Relaxed structures: amorphous Hf39Al31La30 oxide

A learned potential made each cell by melting and quenching, and DFT then relaxed it at 0 K.

A cell of the glass, with its volume free (Al11Hf14La11O61), relaxed in r2SCAN+rVV10:
97
Lattice="10.8903 0 0 0 10.8903 0 0 0 10.8903" pbc="T T T"
Hf 2.531 2.744 0.011
Hf 8.182 5.466 0.014
O 4.474 2.151 0.057
O 5.345 9.68 0.13
O 10.219 0.712 0.224
O 10.756 8.516 0.241
O 0.845 3.69 0.54
La 5.376 7.358 0.647
Hf 0.89 10.427 0.775
O 6.797 1.305 1.016
O 2.101 1.075 1.076
O 9.488 6.147 1.507
La 10.012 2.725 1.592
La 5.257 3.907 1.6
La 4.343 0.232 1.701
O 7.189 5.315 1.927
La 1.727 5.409 1.924
O 8.233 9.121 1.915
O 2.529 9.458 1.903
Hf 9.93 8.006 2.006
O 2.967 3.292 2.376
O 4.099 5.996 2.605
O 10.85 9.906 2.629
Al 7.11 1.271 2.724
O 0.804 7.365 2.849
O 5.75 8.114 2.844
O 8.814 1.222 2.914
O 6.333 2.678 3.344
O 10.013 4.362 3.386
O 6.246 10.765 3.388
Hf 8.325 5.473 3.564
Hf 1.705 8.944 3.653
Hf 7.304 9.092 3.722
O 0.52 2.128 3.802
O 3.41 0.669 3.882
O 8.983 7.457 3.942
Hf 10.157 0.419 4.131
Hf 2.572 2.479 4.16
Hf 4.84 6.934 4.203
O 6.596 5.924 4.692
O 3.331 8.359 4.713
O 8.743 10.073 4.788
O 4.392 3.166 4.938
O 0.903 10.358 4.921
O 8.02 3.732 5.024
Al 6.341 2.817 5.133
Hf 10.383 3.501 5.229
O 1.595 4.149 5.184
O 6.135 8.643 5.419
Al 9.961 7.327 5.54
O 0.813 7.642 5.49
O 9.763 1.64 5.744
O 9.506 5.6 5.702
La 4.613 10.769 5.675
O 3.852 6.013 5.821
O 6.501 1.239 5.93
Al 4.362 4.387 6.198
O 2.284 1.49 6.254
Al 1.291 0.068 6.495
Hf 7.708 5.036 6.648
O 5.977 3.925 6.706
Hf 2.407 7.685 6.751
O 9.113 8.164 6.787
Al 1.721 4.501 6.969
La 8.325 10.822 6.993
Al 5.994 8.085 7.085
O 2.386 9.739 7.076
O 0.153 3.792 7.219
O 3.286 3.715 7.416
O 4.311 8.272 7.36
O 10.862 0.146 7.635
O 6.905 6.658 7.567
Al 3.006 2.011 7.785
O 4.397 0.993 8.028
O 2.164 5.934 7.951
O 8.271 3.892 8.083
O 6.786 9.249 8.171
O 0.797 8.058 8.414
Hf 8.349 7.83 8.627
Al 0.233 9.706 8.752
O 7.996 1.205 8.976
La 10.108 2.528 8.952
O 1.874 2.198 9.105
La 6.298 2.743 9.102
O 9.372 9.492 9.126
La 3.849 9.726 9.189
O 9.571 6.389 9.457
Al 2.79 5.999 9.692
O 1.576 10.174 9.815
Al 0.185 7.232 9.88
O 3.79 7.414 9.898
O 6.34 4.706 10.438
O 7.425 7.419 10.446
O 8.926 3.636 10.699
O 3.38 4.671 10.719
O 1.369 6.301 10.669
La 7.838 10.465 10.796

A cell of the glass, with its volume free (Al11Hf14La11O61), relaxed in r2SCAN+rVV10:
97
Lattice="10.9219 0 0 0 10.9219 0 0 0 10.9219" pbc="T T T"
O 6.297 7.289 0.114
Al 7.401 0.571 0.497
O 10.128 5.698 0.453
O 0.951 1.047 0.607
La 10.766 3.3 0.569
O 3.646 6.465 0.837
O 8.089 9.862 0.813
La 3.913 4.02 0.999
Hf 2.434 8.075 1.031
O 10.407 8.54 1.05
O 4.172 1.589 1.264
O 6.213 4.479 1.57
Al 8.813 8.573 1.756
O 8.766 3.908 1.97
O 8.177 6.94 1.995
O 7.354 1.302 2.107
Al 1.206 0.488 2.231
O 2.18 9.906 2.327
O 1.306 7.177 2.544
La 5.935 6.646 2.584
O 0.734 4.103 2.655
Hf 7.149 3.228 2.914
O 4.026 8.059 2.883
O 10.564 0.209 2.967
Al 4.003 1.416 2.983
O 2.202 1.691 3.104
La 10.129 5.831 3.09
O 3.957 5.187 3.242
O 8.86 9.065 3.437
Hf 8.587 0.291 3.521
Al 3.379 9.502 3.641
O 5.083 2.592 3.727
Al 1.394 3.086 3.871
Hf 2.683 6.639 3.878
O 4.184 0.032 4.034
O 6.495 4.57 4.349
O 6.948 10.389 4.35
O 8.314 2.122 4.412
La 0.247 9.18 4.682
O 9.155 4.623 4.917
O 2.609 8.583 4.933
O 0.276 2.425 5.016
O 2.608 3.594 4.999
Hf 4.529 4.186 5.08
O 1.13 6.182 5.076
O 6.749 7.002 5.21
Al 9.601 2.959 5.308
Hf 7.765 8.779 5.329
O 9.315 10.605 5.442
O 9.506 7.601 5.497
O 3.71 6.192 5.625
La 5.622 0.624 5.999
Hf 7.552 4.987 6.155
O 1.324 10.679 6.16
O 5.939 9.151 6.372
O 4.484 2.744 6.572
La 2.09 1.875 6.692
Hf 5.159 7.339 6.669
O 5.565 5.248 6.848
Hf 1.951 6.351 6.928
O 9.5 3.06 7.054
Al 8.988 10.767 7.131
O 7.026 3.289 7.156
O 0.778 8.114 7.164
O 8.533 9.047 7.359
O 3.8 0.016 7.465
Hf 9.801 7.308 7.524
Hf 2.313 9.572 7.496
O 7.45 0.595 7.577
O 8.335 5.964 7.686
O 3.373 7.744 7.737
O 0.155 5.633 7.756
O 2.902 4.909 7.951
Al 10.485 4.027 8.133
O 9.944 0.613 8.31
Hf 5.266 3.729 8.307
O 0.968 3.023 8.448
O 5.894 7.461 8.494
Hf 8.245 2.217 8.647
O 3.702 2.647 9.225
Al 2.349 3.808 9.18
O 1.732 10.375 9.168
La 7.178 9.097 9.435
O 9.405 3.793 9.502
O 9.549 7.9 9.502
O 6.689 3.081 9.638
O 4.952 5.077 9.826
Hf 4.601 7.056 10.039
La 3.794 0.401 10.206
O 6.133 0.067 10.31
La 10.592 10.522 10.267
O 1.381 7.553 10.396
O 8.718 1.317 10.518
O 3.838 8.898 10.678
O 1.911 4.154 10.8
La 7.777 5.195 10.803
Al 10.637 7.243 10.777

A cell of the glass, with its volume free (Al11Hf14La11O61), relaxed in r2SCAN+rVV10:
97
Lattice="10.9045 0 0 0 10.9045 0 0 0 10.9045" pbc="T T T"
O 1.475 9.912 0.057
O 4.947 10.734 0.138
O 0.823 3.199 0.217
Al 7.292 3.082 0.437
O 6.84 8.957 0.355
La 2.443 1.099 0.517
Al 10.365 2.075 0.478
O 9.029 3.155 0.576
Hf 10.439 10.102 0.666
O 6.293 1.767 1.03
O 7.101 4.715 1.117
O 8.683 0.106 1.245
O 1.118 7.273 1.208
Hf 6.675 10.674 1.53
La 3.198 8.321 1.65
O 0.209 1.169 1.788
La 4.614 4.466 2.033
O 8.925 6.925 1.956
Hf 9.03 4.748 2.093
O 4.916 6.806 2.073
O 3.265 2.212 2.35
O 2.555 10.54 2.448
O 10.795 9.451 2.619
O 10.824 5.305 2.801
Hf 10.762 7.322 2.937
La 1.237 3.423 3.101
O 5.257 10.817 3.1
O 9.227 3.04 3.244
O 7.411 9.597 3.177
O 2.703 5.238 3.339
La 6.792 7.36 3.279
Al 3.725 0.745 3.444
La 9.541 0.549 3.635
O 7.352 1.306 3.85
O 7.992 5.2 3.774
O 1.726 8.022 3.799
Al 1.475 9.851 3.766
O 5.654 3.554 4.003
Al 6.636 10.671 4.394
Hf 7.511 3.22 4.536
O 2.953 10.423 4.75
O 10.027 7.249 4.841
O 3.678 1.841 4.917
O 4.427 7.722 4.933
O 0.556 10.871 4.91
Hf 2.773 6.449 4.956
O 0.983 2.717 5.185
O 7.363 7.364 5.513
O 8.169 10.437 5.627
O 4.162 5.196 5.682
Hf 8.782 5.848 5.694
O 5.629 10.408 5.822
Hf 4.745 3.297 5.946
Hf 2.046 1.09 6.01
O 9.575 3.968 6.034
O 7.056 4.673 6.055
Hf 3.956 9.307 6.126
O 6.61 2.16 6.295
O 1.37 5.466 6.28
O 2.386 7.793 6.697
Hf 0.497 3.644 6.939
La 9.265 8.739 6.852
La 5.73 6.516 6.988
O 2.981 2.927 7.118
Hf 7.039 0.268 7.229
O 2.921 10.731 7.307
O 0.673 1.647 7.519
O 8.706 6.38 7.653
Al 1.927 6.304 7.788
O 8.684 1.193 7.913
O 5.272 4.046 7.856
O 4.705 8.709 7.874
La 7.892 3.55 7.992
O 10.748 9.997 8.04
O 7.397 9.34 8.281
Al 10.321 0.767 8.38
O 3.598 6.058 8.371
O 10.139 3.564 8.647
O 1.541 4.592 8.718
O 5.75 0.386 8.79
La 1.998 9.288 8.774
Hf 3.589 3.904 8.871
O 1.029 7.165 9.051
O 6.023 6.936 9.44
Hf 5.667 9.314 9.552
O 6.689 2.769 9.756
Al 0.206 4.301 9.885
Al 4.359 6.558 9.898
O 3.925 2.289 10.023
O 10.468 0.827 10.156
Al 5.482 1.462 10.202
O 3.882 8.196 10.339
La 8.049 7.025 10.466
Al 0.258 7.11 10.617
O 9.951 8.425 10.591
O 4.007 5.029 10.675
O 10.215 5.614 10.666

A cell of the glass, with its volume free (Al12Hf14La10O61), relaxed in r2SCAN+rVV10:
97
Lattice="10.8275 0 0 0 10.8275 0 0 0 10.8275" pbc="T T T"
La 5.391 1.925 0.007
O 2.059 1.133 0.223
Al 8.755 2.426 0.253
La 8.47 10.106 0.272
O 1.064 3.868 0.445
O 9.287 4.07 0.635
O 0.01 10.286 0.616
O 4.978 7.253 0.771
Hf 8.305 5.843 0.89
O 1.339 6.523 0.888
Al 2.21 2.684 1.012
O 3.839 3.238 1.029
O 2.575 9.119 0.989
O 7.474 1.56 1.152
O 9.933 1.898 1.641
Al 4.033 8.376 1.692
O 6.782 4.824 1.789
O 7.849 7.66 1.91
La 4.461 5.248 2.115
Hf 10.678 3.847 2.24
O 10.67 8.224 2.19
O 9.597 5.658 2.527
O 1.514 2.519 2.625
O 5.216 9.283 2.638
O 8.043 10.195 2.645
Al 6.88 8.87 2.849
Hf 1.361 7 2.872
O 3.359 7.253 2.878
La 0.787 10.596 2.852
Hf 8.505 1.282 3.029
O 3.003 0.41 3.135
O 1.536 4.989 3.319
Hf 9.204 7.425 3.671
O 4.571 3.639 3.761
O 9.546 3.148 3.852
La 7.292 4.203 4.032
Hf 3.05 2.205 4.094
O 1.681 8.724 4.243
O 9.969 0.709 4.277
O 7.078 1.767 4.3
O 7.336 8.279 4.416
O 5.637 5.876 4.554
O 0.106 6.541 4.62
La 3.788 9.663 4.714
O 9.92 8.821 4.867
O 8.376 6.037 5.023
Al 10.591 2.256 5.225
Al 1.454 5 5.153
O 4.37 1.182 5.293
O 1.485 1.76 5.26
Al 4.6 4.638 5.431
O 2.916 3.991 5.565
Al 5.991 1.709 5.71
O 0.135 4.023 5.825
Hf 6.552 7.174 5.964
Hf 0.701 8.075 6.005
O 5.808 3.443 6.057
O 5.171 8.565 6.134
La 8.887 10.36 6.231
O 1.904 6.311 6.258
Hf 9.548 5.344 6.597
O 9.799 1.63 6.694
O 6.705 0.64 6.886
O 4.715 5.726 6.927
O 0.348 9.89 6.936
O 8.42 3.745 6.973
O 2.536 8.559 7.064
O 10.081 7.171 7.335
O 7.582 8.662 7.293
O 7.65 6.153 7.436
La 2.729 2.577 7.65
O 3.221 0.271 7.671
Al 1.863 10.03 7.779
Hf 3.114 6.688 7.904
La 5.394 9.933 8.05
La 6.431 4.266 8.224
Hf 9.626 2.675 8.348
O 10.355 4.582 8.535
Hf 8.526 7.567 8.741
O 0.764 1.927 8.789
O 2.467 4.931 8.798
O 4.756 2.72 8.869
O 4.659 7.627 8.883
O 1.51 7.272 9.28
O 9.749 8.988 9.531
O 1.551 10.018 9.531
O 7.83 2.898 9.571
Hf 0.843 5.392 9.912
O 6.994 8.811 9.864
O 9.561 1.206 9.956
O 7.149 6.252 10.008
Al 0.493 0.691 10.108
Al 5.847 7.478 10.139
O 9.849 6.652 10.416
O 4.576 10.627 10.37
Al 2.893 10.43 10.681
Hf 0.521 8.307 10.76

A cell of the glass, with its volume free (Al11Hf14La11O61), relaxed in r2SCAN+rVV10:
97
Lattice="10.9907 0 0 0 10.9907 0 0 0 10.9907" pbc="T T T"
O 10.594 3.047 0.11
O 8.316 5.811 0.127
O 10.053 0.257 0.185
La 3.768 5.613 0.173
Al 0.805 4.291 0.256
La 7.61 10.962 0.27
O 4.423 8.067 0.606
O 5.873 5.005 0.728
O 10.612 8.29 0.986
Al 6.087 8.329 1.109
O 7.902 3.442 1.504
Al 2.9 8.525 1.586
O 6.047 9.97 1.647
O 3.577 3.933 1.833
O 2.334 6.86 1.933
Hf 10.803 10.406 1.864
Hf 7.476 5.463 1.965
La 5.518 2.748 2.141
O 0.921 4.498 2.1
Hf 0.323 6.695 2.076
O 1.682 9.658 2.315
O 6.654 7.294 2.425
La 9.897 3.094 2.467
O 9.438 5.885 2.703
O 8.979 10.136 2.664
O 10.906 1.096 2.895
Al 2.425 4.152 3.052
O 4.149 1.04 3.2
O 6.777 0.98 3.2
O 3.865 8.811 3.232
O 6.346 4.611 3.52
Hf 5.309 10.404 3.452
O 0.362 7.911 3.743
La 8.88 8.033 3.972
O 2.201 2.854 4.338
O 2.957 5.247 4.349
Hf 8.189 0.331 4.447
Hf 1.996 9.064 4.394
La 5.003 6.604 4.519
O 8.979 2.284 4.565
O 6.882 9.669 4.62
O 1.765 0.004 4.71
Hf 3.423 1.266 5.066
O 7.522 6.476 5.108
O 9.746 10.263 5.291
O 4.374 10.499 5.348
La 0.146 1.599 5.454
La 7.314 3.863 5.555
Al 2.235 4.226 5.581
O 0.491 4.229 5.731
O 3.039 7.718 5.728
O 4.789 2.448 5.881
O 7.545 0.789 6.348
O 9.792 7.531 6.279
O 5.317 4.99 6.454
O 1.092 9.241 6.505
O 5.855 7.597 6.71
O 2.175 1.376 6.921
Hf 7.949 7.003 6.994
La 5.875 9.893 6.965
Hf 9.998 9.421 7.114
O 2.934 4.059 7.194
O 8.559 5.061 7.246
Al 2.266 8.077 7.253
Al 4.853 3.387 7.438
O 8.065 9.047 7.516
O 10.61 0.52 7.603
La 10.798 5.353 7.57
O 6.634 2.993 7.771
Al 7.43 1.45 7.951
Hf 1.595 10.772 8.047
Hf 5.166 6.234 8.07
O 3.088 9.394 8.181
O 1.336 7.041 8.329
O 0.27 3.153 8.453
O 4.181 2.035 8.65
Hf 2.286 2.816 8.679
O 6.452 0.29 8.831
O 6.966 6.503 8.878
O 0.141 9.531 8.928
O 4.926 4.518 9.067
O 9.577 7.31 9.098
O 3.993 7.296 9.177
O 8.557 1.83 9.252
O 1.541 1.069 9.583
Hf 10.497 1.621 9.636
Al 5.045 0.952 9.732
Al 3.671 8.898 9.941
La 7.19 3.958 10.01
Hf 0.383 7.863 10.042
Al 8.13 7.178 10.078
O 4.356 10.461 10.223
O 2.23 3.955 10.316
O 7.33 8.532 10.848
O 2.136 8.656 10.819
O 5.987 1.828 10.957
O 0.47 5.983 10.981

A cell of the glass, with its volume free (Al11Hf15La11O63), relaxed in r2SCAN+rVV10:
100
Lattice="11.1983 0 0 0 11.1983 0 0 0 11.1983" pbc="T T T"
La 6.803 0.418 0.048
O 6.109 4.44 0.308
Al 5.263 5.945 0.254
Hf 2.311 1.232 0.513
O 10.535 4.728 0.559
O 2.038 3.279 0.725
O 2.449 10.126 0.738
La 2.2 6.243 1.264
O 10.729 9.458 1.607
La 10.018 0.868 1.686
O 6.231 1.873 1.707
Al 6.645 3.545 1.699
O 4.69 6.571 1.831
O 7.985 10.565 1.829
O 3.702 1.447 1.864
O 8.319 4.068 1.987
La 6.417 8.496 2.035
O 1.153 0.716 2.135
Al 10.071 4.22 2.17
O 8.227 6.977 2.166
Hf 1.397 9.924 2.437
O 10.964 2.858 2.644
O 1.66 7.919 2.781
Al 5.071 1.096 2.995
O 2.797 4.965 3.087
O 5.641 10.58 3.055
O 6.098 4.301 3.229
La 1.972 2.804 3.336
O 10.089 5.49 3.351
La 10.157 7.779 3.611
Hf 7.98 5.417 3.671
Hf 4.533 5.786 3.763
O 9.439 0.51 3.863
Hf 7.564 11.008 3.865
O 2.756 10.268 3.953
O 6.515 1.519 4.195
O 6.399 6.704 4.192
O 7.817 9.004 4.334
O 0.295 9.565 4.314
O 3.978 1.59 4.425
O 3.803 7.396 4.639
Hf 2.178 8.441 4.891
O 8.163 3.861 4.97
Hf 6.3 3.201 5.25
O 4.723 4.503 5.351
O 8.713 6.546 5.45
O 0.885 6.99 5.367
O 1.319 1.49 5.498
Hf 2.94 0.37 5.588
Hf 7.22 7.742 5.825
La 10.437 10.992 5.813
O 7.967 11.06 5.966
Al 1.452 5.854 6.536
O 2.272 9.777 6.472
O 0.707 4.234 6.564
O 6.706 4.534 6.939
Al 4.991 5.382 6.898
O 5.605 7.047 6.926
O 5.888 2.101 6.954
O 3.163 5.587 6.973
La 9.229 4.588 7.306
Hf 7.077 0.537 7.526
O 3.057 1.308 7.479
Hf 1.218 2.488 7.492
O 10.37 9.323 7.626
O 7.64 8.578 7.659
O 0.145 0.8 7.847
O 5.336 10.738 8.04
O 8.302 2.121 8.072
O 1.386 6.719 8.115
O 4.831 4.705 8.614
Al 4.332 0.892 8.654
Hf 6.435 3.45 8.678
Al 8.952 9.228 8.673
La 1.252 9.756 8.66
O 10.76 3.101 8.796
O 9.931 6.116 8.949
O 2.166 3.433 9.049
Hf 2.886 5.318 8.989
La 5.572 8.325 8.952
O 8.273 10.902 8.986
O 7.942 4.473 9.328
Hf 9.85 1.202 9.391
Al 0.254 6.708 9.431
O 3.349 8.894 9.435
O 5.647 1.756 9.506
O 3.344 0.401 10.071
O 10.592 10.601 10.171
O 1.273 5.537 10.313
O 8.922 8.484 10.321
O 0.442 8.084 10.473
Hf 0.544 3.621 10.578
O 3.763 6.142 10.593
O 0.417 1.603 10.776
Al 3.705 9.948 10.762
La 8.485 6.008 10.921
O 6.392 7.129 10.856
O 8.809 1.672 11.007
Al 10.375 9.143 11.102
O 5.366 9.718 11.196
